Relaxed structures from a DFT study of the etch step (*O)Si(CH3)3 + SF4(g) → (*O)SiF(CH3)2 + CH3(SF3)(g) (SF4 replacing CH3) on α-cristobalite SiO2(101) with 2.4 OSiMe3 and 2.4 OH per nm²

They can include metastable forms and reference structures, such as a clean host or a free molecule. Learned potentials proposed many of the starting structures, and made any amorphous part.

A slab (11 C, 1 F, 45 H, 64 O and 36 Si atoms), relaxed in r2SCAN+rVV10 with the first 40 atoms held:
157
Lattice="12.8567 0 0 -2.0524 12.6918 0 0 0 27.5" pbc="T T F"
H 7.08 2.814 6
H 3.353 5.987 6
H -0.375 9.16 6
H 8.755 12.333 6
H 1.73 0.184 6.474
H 10.859 3.357 6.474
H 7.132 6.53 6.474
H 3.405 9.703 6.474
O 5.86 1.102 7.332
O 2.133 4.275 7.332
O 11.262 7.448 7.332
O 7.535 10.621 7.332
Si 6.589 2.542 7.355
Si 2.862 5.715 7.355
Si -0.866 8.888 7.355
Si 8.264 12.061 7.355
Si 2.254 0.295 7.843
O 9.267 0.518 7.773
Si 11.383 3.467 7.843
O 5.539 3.691 7.773
Si 7.656 6.64 7.843
O 1.812 6.864 7.773
Si 3.929 9.813 7.843
O 10.941 10.037 7.773
O 0 2.816 7.898
O 9.129 5.989 7.898
O 5.402 9.162 7.898
O 1.675 12.335 7.898
Si 5.232 0.017 8.345
O 2.383 1.84 8.29
Si 1.505 3.19 8.345
O 11.512 5.013 8.29
Si 10.634 6.363 8.345
O 7.785 8.186 8.29
Si 6.907 9.536 8.345
O 4.058 11.358 8.29
O 7.806 2.577 8.414
O 4.078 5.75 8.414
O 0.351 8.923 8.414
O 9.481 12.096 8.414
Si 9.103 1.724 8.832
Si 5.376 4.892 8.849
Si 1.649 8.068 8.843
O 10.411 2.671 8.866
O 6.682 5.844 8.865
O 2.957 9.017 8.865
Si 10.778 11.235 8.854
O -0.774 12.19 8.866
O 5.281 0.63 9.838
O 1.52 3.802 9.848
O 10.696 6.997 9.826
O 6.923 10.153 9.847
O 8.868 1.129 10.305
O 5.178 4.307 10.341
O 1.441 7.487 10.331
O 10.579 10.639 10.343
O 9.571 5.071 11.183
O 5.819 8.243 11.247
O 2.073 11.436 11.249
Si 4.816 0.205 11.324
O 0.466 1.903 11.306
Si 10.225 6.548 11.3
Si 6.47 9.721 11.337
Si 1.101 3.389 11.355
O 11.076 0.58 11.645
Si 9.582 1.172 11.745
O 7.35 3.77 11.764
Si 5.843 4.344 11.815
O 3.6 6.936 11.759
Si 2.106 7.543 11.801
O 9.102 7.583 11.826
O -0.138 10.098 11.815
Si -1.645 10.672 11.835
O 3.723 1.263 11.859
O 5.372 10.742 11.942
O 0.001 4.413 11.953
Si 8.861 4.076 12.25
O 6.076 0.239 12.331
Si 12.527 0.892 12.291
O 9.674 2.683 12.324
O 2.382 3.455 12.335
O 11.47 6.592 12.318
Si 5.088 7.248 12.297
O 7.727 9.751 12.348
Si 1.362 10.442 12.318
O 5.909 5.859 12.394
O 2.193 9.055 12.376
O -1.581 12.187 12.406
O 8.701 0.26 12.727
Si 3.61 2.536 12.849
O 4.962 3.425 12.803
O 1.214 6.64 12.783
Si 8.968 8.842 12.833
O 10.304 9.748 12.803
Si -0.126 5.742 12.875
Si 5.294 12.08 12.855
O 8.934 4.713 13.74
O 12.414 1.49 13.793
O 5.106 7.88 13.797
O 1.408 11.075 13.81
H 12.057 2.375 13.913
H 8.482 5.549 13.886
H 4.683 8.735 13.928
H 1.062 11.963 13.947
O 3.35 1.988 14.337
O 8.697 8.252 14.304
O -0.338 5.35 14.416
O 5.151 11.722 14.417
H 7.563 2.201 14.554
H -0.032 8.476 14.706
H 11.096 8.116 14.776
H 5.907 1.731 14.939
H 9.891 0.521 15.118
H 6.591 6.08 15.14
H 3.648 4.942 15.224
C 6.931 1.737 15.316
C -0.824 8.041 15.323
H 6.607 9.995 15.365
H 0.812 3.493 15.461
Si 7.547 0.024 15.724
H 5.083 4.052 15.736
Si -0.401 6.297 15.8
Si 8.006 7.998 15.765
Si 3.098 2.607 15.866
H 8.07 5.5 15.942
C 7.32 6.29 15.926
H 2.03 6.722 15.924
C 9.385 0.145 16.009
H 0.779 1.816 16.013
C 4.026 4.22 15.953
C 1.272 2.781 16.148
H 6.967 2.384 16.198
H -0.922 8.661 16.218
C 6.747 9.281 16.175
H 10.259 5.345 16.336
H 7.8 11.892 16.285
H 5.78 8.813 16.37
C 1.272 6.347 16.616
H 9.577 0.858 16.816
F 9.206 8.13 16.817
H 3.355 0.382 16.909
H 3.952 4.683 16.94
C 11.192 5.481 16.886
H 6.779 6.24 16.875
H 3.57 11.757 16.939
H 1.601 5.38 16.989
H 4.844 1.315 17.078
C 3.758 1.381 17.095
H 7.044 9.828 17.071
H 1.076 3.119 17.169
H 11.538 4.492 17.199
C 4.614 11.964 17.179
H 1.232 7.039 17.463
H 5.08 11.023 17.474
H 10.976 6.072 17.777
H 4.635 12.631 18.045
H 3.457 1.671 18.105

A molecule (1 C, 3 F, 3 H and 1 S atoms), relaxed in r2SCAN+rVV10:
8
pbc="F F F"
C -0.523 -0.411 -0.496
H -0.784 -1.444 -0.268
H -1.387 0.223 -0.317
H -0.121 -0.319 -1.498
S 0.729 0.057 0.688
F 0.698 1.638 0.586
F -0.509 0.182 1.857
F 1.897 0.074 -0.554

A molecule (1 C, 3 F, 3 H and 1 S atoms), relaxed in r2SCAN+rVV10:
8
pbc="F F F"
C 0.485 0.28 -0.61
H 1.178 0.906 -0.057
H 1.033 -0.419 -1.241
H -0.229 0.839 -1.206
S -0.423 -0.718 0.56
F -1.756 -0.701 -0.506
F -1.169 0.391 1.41
F 0.882 -0.577 1.65
